Relaxed structures: P63/mmc Dy(10-10) on Fddd SrN6(001)

7 cells of Dy(10-10) on 4 of SrN6(001), with [1-21-3] along [110]; the film is strained by +3.3% and −3.0% in the plane and −0.2% along its normal. The learned potential PET-MAD placed the film on the substrate, for up to three pairs of terminations. DFT then relaxed up to 6 Å on each side of the interface, with the rest of the substrate held and the rest of the film rigid, and the same atoms of each slab alone.

The interface (56 Dy, 168 N and 28 Sr atoms), relaxed in r2SCAN+rVV10:
252
Lattice="3.0525 5.7837 0 -18.3148 11.5673 0 0 0 46.08" pbc="T T F"
N 0.957 1.886 7.041
N -4.596 2.918 7.032
N 1.509 2.918 7.032
N -4.042 3.95 7.006
N 2.063 3.95 7.006
N -8.201 7.67 7.041
N -2.096 7.67 7.041
N -13.753 8.702 7.032
N -7.648 8.702 7.032
N -13.2 9.733 7.006
N -7.095 9.733 7.006
N -11.253 13.453 7.041
Sr -0.007 0.013 8.459
Sr -9.164 5.797 8.459
Sr -3.059 5.797 8.459
Sr -12.216 11.58 8.459
N -0.646 2.128 9.909
N -1.53 2.893 9.877
N -2.415 3.658 9.879
N -5.204 5.036 9.867
N 0.901 5.036 9.867
N -6.106 5.781 9.886
N -0.001 5.781 9.886
N -7.008 6.527 9.867
N -0.903 6.527 9.867
N -9.804 7.911 9.909
N -3.699 7.911 9.909
N -10.688 8.677 9.877
N -4.583 8.677 9.877
N -11.573 9.442 9.879
N -5.468 9.442 9.879
N -14.361 10.819 9.867
N -8.257 10.819 9.867
N -15.264 11.564 9.886
N -9.159 11.564 9.886
N -16.165 12.31 9.867
N -10.06 12.31 9.867
N -12.856 13.695 9.909
N -13.74 14.461 9.877
N -14.625 15.225 9.879
Sr -4.579 2.892 11.352
Sr 1.526 2.892 11.352
Sr -13.736 8.676 11.352
Sr -7.631 8.676 11.352
N 0 0 12.804
N -2.415 2.12 12.786
N -1.526 2.892 12.803
N -0.638 3.663 12.786
N -3.941 5.012 12.821
N 2.164 5.012 12.821
N -9.157 5.784 12.804
N -3.053 5.784 12.804
N -8.269 6.555 12.821
N -2.164 6.555 12.821
N -11.572 7.904 12.786
N -5.467 7.904 12.786
N -10.684 8.675 12.803
N -4.579 8.675 12.803
N -9.795 9.447 12.786
N -3.69 9.447 12.786
N -13.099 10.796 12.821
N -6.994 10.796 12.821
N -12.21 11.567 12.804
N -17.426 12.339 12.821
N -11.321 12.339 12.821
N -14.625 13.688 12.786
N -13.736 14.459 12.803
N -12.847 15.231 12.786
Sr -6.105 5.784 14.255
Sr 0 5.784 14.255
Sr -15.262 11.567 14.255
Sr -9.157 11.567 14.255
N 0 0 15.706
N -0.889 0.771 15.689
N -4.579 2.892 15.707
N 1.526 2.892 15.707
N -5.467 3.663 15.724
N 0.638 3.663 15.724
N -2.164 5.012 15.689
N -9.157 5.784 15.706
N -3.053 5.784 15.706
N -10.046 6.555 15.689
N -3.941 6.555 15.689
N -6.743 7.904 15.724
N -0.638 7.904 15.724
N -13.736 8.676 15.707
N -7.631 8.675 15.707
N -14.625 9.447 15.724
N -8.52 9.447 15.724
N -11.321 10.796 15.689
N -5.216 10.796 15.689
N -12.21 11.567 15.706
N -13.099 12.339 15.689
N -15.9 13.688 15.724
N -9.795 13.688 15.724
N -14.374 16.579 15.689
Sr -1.526 2.892 17.158
Sr -10.684 8.675 17.158
Sr -4.579 8.675 17.158
Sr -13.736 14.459 17.158
N 0.638 2.12 18.592
N -4.579 2.892 18.609
N 1.526 2.892 18.609
N -3.69 3.663 18.592
N -6.994 5.012 18.627
N -0.889 5.012 18.627
N -6.105 5.784 18.61
N 0 5.784 18.61
N -5.216 6.555 18.627
N 0.889 6.555 18.627
N -8.52 7.904 18.592
N -2.415 7.904 18.592
N -13.736 8.676 18.609
N -7.631 8.675 18.609
N -12.847 9.447 18.592
N -6.743 9.447 18.592
N -16.151 10.796 18.627
N -10.046 10.796 18.627
N -15.262 11.567 18.61
N -9.157 11.567 18.61
N -14.374 12.339 18.627
N -8.269 12.339 18.627
N -11.572 13.688 18.592
N -15.9 15.231 18.592
Sr 0 0 20.061
Sr -9.157 5.784 20.061
Sr -3.053 5.784 20.061
Sr -12.21 11.567 20.061
N -0.638 2.12 21.53
N -1.526 2.892 21.513
N -2.415 3.663 21.53
N -5.216 5.012 21.495
N 0.889 5.012 21.495
N -6.105 5.784 21.512
N 0 5.784 21.512
N -6.994 6.555 21.495
N -0.889 6.555 21.495
N -9.795 7.904 21.53
N -3.69 7.904 21.53
N -10.684 8.675 21.513
N -4.579 8.675 21.513
N -11.572 9.447 21.53
N -5.467 9.447 21.53
N -14.374 10.796 21.495
N -8.269 10.796 21.495
N -15.262 11.567 21.512
N -9.157 11.567 21.512
N -16.151 12.339 21.495
N -10.046 12.339 21.495
N -12.847 13.688 21.53
N -13.736 14.459 21.513
N -14.625 15.231 21.53
Sr -4.552 2.911 22.832
Sr 1.457 2.852 22.94
Sr -10.661 14.444 22.973
Sr -7.639 8.596 23.055
N -4.064 5.094 24.195
N -3.266 5.952 24.204
N -8.182 6.241 24.244
N -2.476 6.812 24.293
N -13.186 10.866 24.339
N -12.255 11.58 24.303
N -17.606 12.28 24.288
N -11.323 12.288 24.317
N -12.834 15.078 24.334
N -2.52 2.371 24.365
N -1.589 3.081 24.417
N -11.565 7.905 24.431
N -13.838 14.486 24.407
N -0.648 3.786 24.46
N -10.645 8.63 24.473
N -9.727 9.362 24.513
N -14.851 13.9 24.536
N -5.571 8.051 24.672
N -9.053 5.755 24.849
N -0.123 0.601 25.113
N -5.02 8.648 25.513
N -6.851 11.002 25.475
Sr -15.405 11.502 25.649
Sr -0.518 6.245 26.044
N 2.134 6.209 25.959
Sr -9.39 11.68 26.007
Sr -5.866 5.546 26.093
N -4.494 9.277 26.383
N -7.588 6.842 27.227
N -16.263 12.882 27.481
N -1.225 8.055 27.591
N -8.755 7.448 27.717
N -2.842 2.118 27.836
N -14.853 12.497 27.839
Dy -5.905 10.941 27.997
N -9.409 13.21 28.019
N -10.659 12.62 28.052
Dy -14.779 14.716 28.121
Dy -0.82 1.19 28.282
N -4.791 3.38 28.297
N -6.889 6.122 28.308
Dy -3.648 7.835 28.315
Dy -10.572 8.357 28.423
Dy -12.732 12.138 28.509
N -16.854 13.665 28.509
Dy -2.592 4.247 28.671
Dy -13.892 8.832 29.204
N -13.014 14.259 29.349
Dy -7.387 8.043 29.46
Dy -16.09 11.637 29.549
Dy -5.686 4.891 29.643
Dy -9.371 11.444 29.624
Dy 0.801 3.747 29.827
Dy -0.858 7.161 29.784
Dy -13.504 13.926 31.488
Dy -5.181 9.483 31.674
Dy -11.779 10.201 31.709
Dy 2.91 5.51 31.849
Dy -3.415 6.223 31.788
Dy -9.977 7.039 31.806
Dy -1.749 2.899 31.887
Dy -8.445 9.874 32.701
Dy -10.257 13.14 32.743
Dy -4.978 3.322 32.808
Dy -6.698 6.57 32.812
Dy -14.955 10.892 32.823
Dy -16.725 14.017 32.846
Dy -0.208 5.736 32.863
Dy -0.841 1.271 34.891
Dy -2.586 4.576 34.891
Dy -4.33 7.881 34.891
Dy -10.871 8.707 34.891
Dy -6.074 11.186 34.891
Dy -12.615 12.012 34.891
Dy -14.359 15.317 34.891
Dy 0.684 4.163 35.923
Dy -5.857 4.989 35.923
Dy -1.06 7.468 35.923
Dy -7.601 8.294 35.923
Dy -14.142 9.12 35.923
Dy -9.346 11.599 35.923
Dy -15.887 12.425 35.923
Dy -1.713 2.924 37.924
Dy -3.458 6.228 37.924
Dy -9.999 7.055 37.924
Dy -5.202 9.533 37.924
Dy -11.743 10.36 37.924
Dy -13.487 13.665 37.924
Dy -15.231 16.97 37.924
Dy -4.982 3.334 39.001
Dy -0.185 5.813 39.001
Dy -6.726 6.639 39.001
Dy -8.471 9.944 39.001
Dy -15.012 10.771 39.001
Dy -10.215 13.249 39.001
Dy -16.756 14.076 39.001

The slab of Fddd SrN6(001) alone (168 N and 28 Sr atoms), relaxed in r2SCAN+rVV10:
196
Lattice="3.0525 5.7837 0 -18.3148 11.5673 0 0 0 35.84" pbc="T T F"
N -4.596 2.918 7.047
N 1.509 2.918 7.047
N -4.042 3.95 7.021
N 2.063 3.95 7.021
N -13.753 8.702 7.047
N -7.648 8.702 7.047
N -13.2 9.733 7.021
N -7.095 9.733 7.021
N 0.957 1.886 7.056
N -8.201 7.67 7.056
N -2.096 7.67 7.056
N -11.253 13.453 7.056
Sr -0.007 0.013 8.474
Sr -9.164 5.797 8.474
Sr -3.059 5.797 8.474
Sr -12.216 11.58 8.474
N -0.646 2.128 9.924
N -1.53 2.893 9.893
N -2.415 3.658 9.894
N -5.204 5.036 9.882
N 0.901 5.036 9.882
N -6.106 5.781 9.901
N -0.001 5.781 9.901
N -7.008 6.527 9.882
N -0.903 6.527 9.882
N -9.804 7.911 9.924
N -3.699 7.911 9.924
N -10.688 8.677 9.893
N -4.583 8.677 9.893
N -11.573 9.442 9.894
N -5.468 9.442 9.894
N -14.361 10.819 9.882
N -8.257 10.819 9.882
N -15.264 11.564 9.901
N -9.159 11.564 9.901
N -16.165 12.31 9.882
N -10.06 12.31 9.882
N -12.856 13.695 9.924
N -13.74 14.461 9.893
N -14.625 15.225 9.894
Sr -4.579 2.892 11.367
Sr 1.526 2.892 11.367
Sr -13.736 8.676 11.367
Sr -7.631 8.676 11.367
N 0 0 12.819
N -2.415 2.12 12.801
N -1.526 2.892 12.818
N -0.638 3.663 12.801
N -3.941 5.012 12.836
N 2.164 5.012 12.836
N -9.157 5.784 12.819
N -3.053 5.784 12.819
N -8.269 6.555 12.836
N -2.164 6.555 12.836
N -11.572 7.904 12.801
N -5.467 7.904 12.801
N -10.684 8.675 12.818
N -4.579 8.675 12.818
N -9.795 9.447 12.801
N -3.69 9.447 12.801
N -13.099 10.796 12.836
N -6.994 10.796 12.836
N -12.21 11.567 12.819
N -17.426 12.339 12.836
N -11.321 12.339 12.836
N -14.625 13.688 12.801
N -13.736 14.459 12.818
N -12.847 15.231 12.801
Sr -6.105 5.784 14.27
Sr 0 5.784 14.27
Sr -15.262 11.567 14.27
Sr -9.157 11.567 14.27
N 0 0 15.721
N -0.889 0.771 15.704
N -4.579 2.892 15.722
N 1.526 2.892 15.722
N -5.467 3.663 15.739
N 0.638 3.663 15.739
N -2.164 5.012 15.704
N -9.157 5.784 15.721
N -3.053 5.784 15.721
N -10.046 6.555 15.704
N -3.941 6.555 15.704
N -6.743 7.904 15.739
N -0.638 7.904 15.739
N -13.736 8.676 15.722
N -7.631 8.675 15.722
N -14.625 9.447 15.739
N -8.52 9.447 15.739
N -11.321 10.796 15.704
N -5.216 10.796 15.704
N -12.21 11.567 15.721
N -13.099 12.339 15.704
N -15.9 13.688 15.739
N -9.795 13.688 15.739
N -14.374 16.579 15.704
Sr -1.526 2.892 17.173
Sr -10.684 8.675 17.173
Sr -4.579 8.675 17.173
Sr -13.736 14.459 17.173
N 0.638 2.12 18.607
N -4.579 2.892 18.624
N 1.526 2.892 18.624
N -3.69 3.663 18.607
N -6.994 5.012 18.642
N -0.889 5.012 18.642
N -6.105 5.784 18.625
N 0 5.784 18.625
N -5.216 6.555 18.642
N 0.889 6.555 18.642
N -8.52 7.904 18.607
N -2.415 7.904 18.607
N -13.736 8.676 18.624
N -7.631 8.675 18.624
N -12.847 9.447 18.607
N -6.743 9.447 18.607
N -16.151 10.796 18.642
N -10.046 10.796 18.642
N -15.262 11.567 18.625
N -9.157 11.567 18.625
N -14.374 12.339 18.642
N -8.269 12.339 18.642
N -11.572 13.688 18.607
N -15.9 15.231 18.607
Sr 0 0 20.076
Sr -9.157 5.784 20.076
Sr -3.053 5.784 20.076
Sr -12.21 11.567 20.076
N -0.638 2.12 21.545
N -1.526 2.892 21.528
N -2.415 3.663 21.545
N -5.216 5.012 21.51
N 0.889 5.012 21.51
N -6.105 5.784 21.527
N 0 5.784 21.527
N -6.994 6.555 21.51
N -0.889 6.555 21.51
N -9.795 7.904 21.545
N -3.69 7.904 21.545
N -10.684 8.675 21.528
N -4.579 8.675 21.528
N -11.572 9.447 21.545
N -5.467 9.447 21.545
N -14.374 10.796 21.51
N -8.269 10.796 21.51
N -15.262 11.567 21.527
N -9.157 11.567 21.527
N -16.151 12.339 21.51
N -10.046 12.339 21.51
N -12.847 13.688 21.545
N -13.736 14.459 21.528
N -14.625 15.231 21.545
Sr -4.597 2.909 22.924
Sr -13.714 8.69 22.953
Sr -7.648 8.67 22.977
Sr -16.744 14.456 23.03
N -13.042 10.89 24.179
N -2.411 2.172 24.337
N -12.134 11.623 24.256
N -3.976 5.045 24.4
N -3.08 5.797 24.379
N -2.181 6.554 24.375
N -5.46 7.885 24.409
N -4.588 8.668 24.433
N -9.811 9.409 24.394
N -3.715 9.45 24.425
N -7.064 10.84 24.416
N -6.149 11.571 24.428
N -11.231 12.368 24.379
N -12.789 15.267 24.375
N -1.513 2.917 24.452
N -0.608 3.661 24.543
N -8.284 6.518 24.457
N -10.711 8.673 24.55
N -17.349 12.298 24.523
N -14.59 13.767 24.525
N -13.686 14.517 24.459
N 2.163 5.068 24.612
N -18.273 11.579 24.557
N -11.614 7.938 24.674
Sr -0.051 5.914 25.665
Sr -6.122 5.78 25.846
Sr -15.037 11.523 25.787
Sr -9.263 11.46 25.876
N -12.76 11.085 27.002
N -11.626 11.083 26.993
N -4.466 2.927 27.225
N -5.027 3.952 27.243
N -0.846 7.683 27.221
N -12.043 15.069 27.187
N -6.996 7.647 27.279
N -7.552 8.678 27.259
N -8.107 9.709 27.258
N -12.065 14.02 27.571
N -16.43 12.677 27.697
N -17.075 13.09 28.507

The strained slab of P63/mmc Dy(10-10) alone (56 Dy atoms), relaxed in r2SCAN+rVV10:
56
Lattice="3.0525 5.7837 0 -18.3148 11.5673 0 0 0 24" pbc="T T F"
Dy -0.868 1.232 6.887
Dy -2.612 4.537 6.886
Dy -4.356 7.842 6.887
Dy -10.898 8.668 6.886
Dy -6.1 11.147 6.887
Dy -12.641 11.974 6.887
Dy -14.386 15.278 6.886
Dy 0.658 4.125 7.972
Dy -5.883 4.951 7.972
Dy -1.086 7.429 7.972
Dy -7.627 8.256 7.972
Dy -14.168 9.082 7.972
Dy -9.371 11.561 7.972
Dy -15.912 12.387 7.972
Dy -1.74 2.885 9.887
Dy -3.484 6.19 9.887
Dy -10.025 7.016 9.887
Dy -5.228 9.495 9.887
Dy -11.769 10.321 9.887
Dy -13.514 13.626 9.887
Dy -15.258 16.931 9.887
Dy -5.01 3.298 10.915
Dy -0.213 5.777 10.914
Dy -6.755 6.603 10.914
Dy -8.498 9.909 10.915
Dy -15.04 10.735 10.915
Dy -10.243 13.213 10.914
Dy -16.784 14.039 10.914
Dy -0.868 1.234 13.098
Dy -2.612 4.539 13.098
Dy -4.356 7.844 13.098
Dy -10.897 8.67 13.098
Dy -6.1 11.149 13.098
Dy -12.641 11.975 13.098
Dy -14.386 15.28 13.098
Dy 0.658 4.125 14.13
Dy -5.883 4.952 14.13
Dy -1.087 7.43 14.13
Dy -7.628 8.257 14.13
Dy -14.169 9.083 14.13
Dy -9.372 11.562 14.13
Dy -15.913 12.388 14.13
Dy -1.74 2.886 16.131
Dy -3.484 6.191 16.131
Dy -10.025 7.017 16.131
Dy -5.228 9.496 16.131
Dy -11.769 10.322 16.131
Dy -13.513 13.627 16.131
Dy -15.258 16.932 16.131
Dy -5.008 3.297 17.208
Dy -0.212 5.776 17.208
Dy -6.752 6.602 17.208
Dy -8.497 9.907 17.208
Dy -15.038 10.733 17.208
Dy -10.241 13.212 17.208
Dy -16.782 14.038 17.208

The interface (56 Dy, 168 N and 28 Sr atoms), relaxed in r2SCAN+rVV10:
252
Lattice="3.0525 5.7837 0 -18.3148 11.5673 0 0 0 46.08" pbc="T T F"
N -7.271 5.602 6.911
N -1.166 5.602 6.911
N -6.114 5.762 6.916
N -0.009 5.762 6.916
N -4.956 5.923 6.918
N 1.149 5.923 6.918
N -16.429 11.385 6.911
N -10.324 11.385 6.911
N -15.271 11.546 6.916
N -9.166 11.546 6.916
N -14.114 11.707 6.918
N -8.009 11.707 6.918
Sr -0.006 0.007 8.527
Sr -9.164 5.791 8.527
Sr -3.059 5.791 8.527
Sr -12.216 11.575 8.527
N -1.528 2.9 9.839
N -10.686 8.684 9.839
N -4.581 8.684 9.839
N -13.738 14.467 9.839
N -0.603 2.186 9.857
N -2.454 3.614 9.852
N -9.76 7.97 9.857
N -3.655 7.97 9.857
N -11.611 9.397 9.852
N -5.506 9.397 9.852
N -12.813 13.753 9.857
N -14.664 15.181 9.852
N -5.213 5.034 9.962
N 0.892 5.034 9.962
N -6.107 5.788 9.968
N -0.002 5.788 9.968
N -7 6.544 9.95
N -0.895 6.544 9.95
N -14.37 10.818 9.962
N -8.265 10.818 9.962
N -15.264 11.572 9.968
N -9.159 11.572 9.968
N -16.157 12.327 9.95
N -10.053 12.327 9.95
Sr -4.581 2.894 11.405
Sr 1.524 2.894 11.405
Sr -13.738 8.678 11.405
Sr -7.633 8.678 11.405
N 0 0 12.848
N -2.415 2.12 12.83
N -1.526 2.892 12.847
N -0.638 3.663 12.83
N -9.157 5.784 12.848
N -3.053 5.784 12.848
N -11.572 7.904 12.83
N -5.467 7.904 12.83
N -10.684 8.675 12.847
N -4.579 8.675 12.847
N -9.795 9.447 12.83
N -3.69 9.447 12.83
N -12.21 11.567 12.848
N -14.625 13.688 12.83
N -13.736 14.459 12.847
N -12.847 15.231 12.83
N -3.941 5.012 12.865
N 2.164 5.012 12.865
N -8.269 6.555 12.865
N -2.164 6.555 12.865
N -13.099 10.796 12.865
N -6.994 10.796 12.865
N -17.426 12.339 12.865
N -11.321 12.339 12.865
Sr -6.105 5.784 14.299
Sr 0 5.784 14.299
Sr -15.262 11.567 14.299
Sr -9.157 11.567 14.299
N 0 0 15.749
N -0.889 0.771 15.732
N -2.164 5.012 15.732
N -9.157 5.784 15.749
N -3.053 5.784 15.749
N -10.046 6.555 15.732
N -3.941 6.555 15.732
N -11.321 10.796 15.732
N -5.216 10.796 15.732
N -12.21 11.567 15.749
N -13.099 12.339 15.732
N -14.374 16.579 15.732
N -4.579 2.892 15.751
N 1.526 2.892 15.751
N -5.467 3.663 15.767
N 0.638 3.663 15.767
N -6.743 7.904 15.767
N -0.638 7.904 15.767
N -13.736 8.676 15.751
N -7.631 8.675 15.751
N -14.625 9.447 15.767
N -8.52 9.447 15.767
N -15.9 13.688 15.767
N -9.795 13.688 15.767
Sr -1.526 2.892 17.201
Sr -10.684 8.675 17.201
Sr -4.579 8.675 17.201
Sr -13.736 14.459 17.201
N 0.638 2.12 18.635
N -3.69 3.663 18.635
N -8.52 7.904 18.635
N -2.415 7.904 18.635
N -12.847 9.447 18.635
N -6.743 9.447 18.635
N -11.572 13.688 18.635
N -15.9 15.231 18.635
N -4.579 2.892 18.652
N 1.526 2.892 18.652
N -6.994 5.012 18.67
N -0.889 5.012 18.67
N -6.105 5.784 18.653
N 0 5.784 18.653
N -5.216 6.555 18.67
N 0.889 6.555 18.67
N -13.736 8.676 18.652
N -7.631 8.675 18.652
N -16.151 10.796 18.67
N -10.046 10.796 18.67
N -15.262 11.567 18.653
N -9.157 11.567 18.653
N -14.374 12.339 18.67
N -8.269 12.339 18.67
Sr 0 0 20.104
Sr -9.157 5.784 20.104
Sr -3.053 5.784 20.104
Sr -12.21 11.567 20.104
N -5.216 5.012 21.538
N 0.889 5.012 21.538
N -6.994 6.555 21.538
N -0.889 6.555 21.538
N -14.374 10.796 21.538
N -8.269 10.796 21.538
N -16.151 12.339 21.538
N -10.046 12.339 21.538
N -0.638 2.12 21.573
N -1.526 2.892 21.556
N -2.415 3.663 21.573
N -6.105 5.784 21.555
N 0 5.784 21.555
N -9.795 7.904 21.573
N -3.69 7.904 21.573
N -10.684 8.675 21.556
N -4.579 8.675 21.556
N -11.572 9.447 21.573
N -5.467 9.447 21.573
N -15.262 11.567 21.555
N -9.157 11.567 21.555
N -12.847 13.688 21.573
N -13.736 14.459 21.556
N -14.625 15.231 21.573
Sr -7.639 8.629 23.038
Sr -13.705 8.728 22.956
Sr -1.532 8.651 22.989
Sr 1.537 2.928 23.056
N 2.028 5.196 24.204
N -0.095 0.114 24.258
N -2.341 6.506 24.323
N -17.477 12.387 24.345
N -3.246 5.768 24.379
N -8.173 6.379 24.354
N -11.641 7.872 24.439
N -6.979 10.74 24.4
N -6.052 11.455 24.366
N -14.628 13.622 24.443
N -13.682 14.306 24.417
N -12.732 14.991 24.37
N -2.5 2.301 24.468
N -1.57 3.016 24.475
N -0.642 3.727 24.481
N -4.154 5.026 24.467
N -5.513 7.928 24.525
N -10.739 8.617 24.528
N -13.001 10.788 24.472
N -9.831 9.358 24.599
N -4.597 8.475 25.005
N -12.288 11.393 25.167
N -3.705 9.009 25.567
Sr -0.029 5.949 25.808
Sr -15.437 11.438 25.769
N -11.598 12.032 25.892
Sr -8.905 11.509 25.988
Sr -6.179 5.768 26.055
N -14.421 16.025 26.611
N -15.038 17.025 27.14
N 1.953 5.56 27.233
N -9.946 6.849 27.215
N -14.307 9.763 27.589
N -12.897 9.55 27.732
N -4.557 5.941 27.893
N -1.672 6.781 27.883
N -8.852 7.475 27.893
Dy -3.582 7.873 27.971
N -0.642 5.885 28.223
N -7.929 12.203 28.183
Dy -10.906 8.717 28.305
N -14.659 10.993 28.267
Dy -12.406 11.795 28.267
Dy -2.607 4.796 28.404
Dy -0.272 1.438 28.527
Dy -13.571 15.347 28.474
Dy -5.973 11.155 28.748
Dy 0.925 4.6 29.066
Dy -7.48 8.268 29.345
Dy -5.616 5.267 29.657
Dy -15.397 12.471 29.705
Dy -0.666 7.571 29.76
Dy -13.805 9.132 29.805
Dy -9.191 11.527 29.777
Dy -1.304 3.153 31.629
Dy -4.879 9.385 31.575
Dy -14.977 17.026 31.586
Dy -9.743 7.185 31.702
Dy -13.088 13.617 31.717
Dy -3.174 6.303 31.841
Dy -11.488 10.366 31.78
Dy -8.064 9.999 32.611
Dy -16.437 14.135 32.584
Dy -4.657 3.435 32.661
Dy 0.146 5.973 32.733
Dy -6.543 6.644 32.668
Dy -14.772 10.855 32.767
Dy -9.869 13.235 32.775
Dy -0.531 1.333 34.815
Dy -2.275 4.638 34.815
Dy -4.02 7.942 34.815
Dy -10.561 8.769 34.815
Dy -5.764 11.247 34.815
Dy -12.305 12.074 34.815
Dy -14.049 15.379 34.815
Dy 0.994 4.224 35.847
Dy -5.547 5.051 35.847
Dy -0.75 7.529 35.847
Dy -7.291 8.355 35.847
Dy -13.832 9.182 35.847
Dy -9.035 11.66 35.847
Dy -15.576 12.487 35.847
Dy -1.403 2.985 37.849
Dy -3.147 6.29 37.849
Dy -9.688 7.116 37.849
Dy -4.892 9.595 37.849
Dy -11.433 10.421 37.849
Dy -13.177 13.726 37.849
Dy -14.921 17.031 37.849
Dy -4.672 3.396 38.925
Dy 0.125 5.875 38.925
Dy -6.416 6.701 38.925
Dy -8.16 10.006 38.925
Dy -14.701 10.832 38.925
Dy -9.905 13.311 38.925
Dy -16.446 14.137 38.925
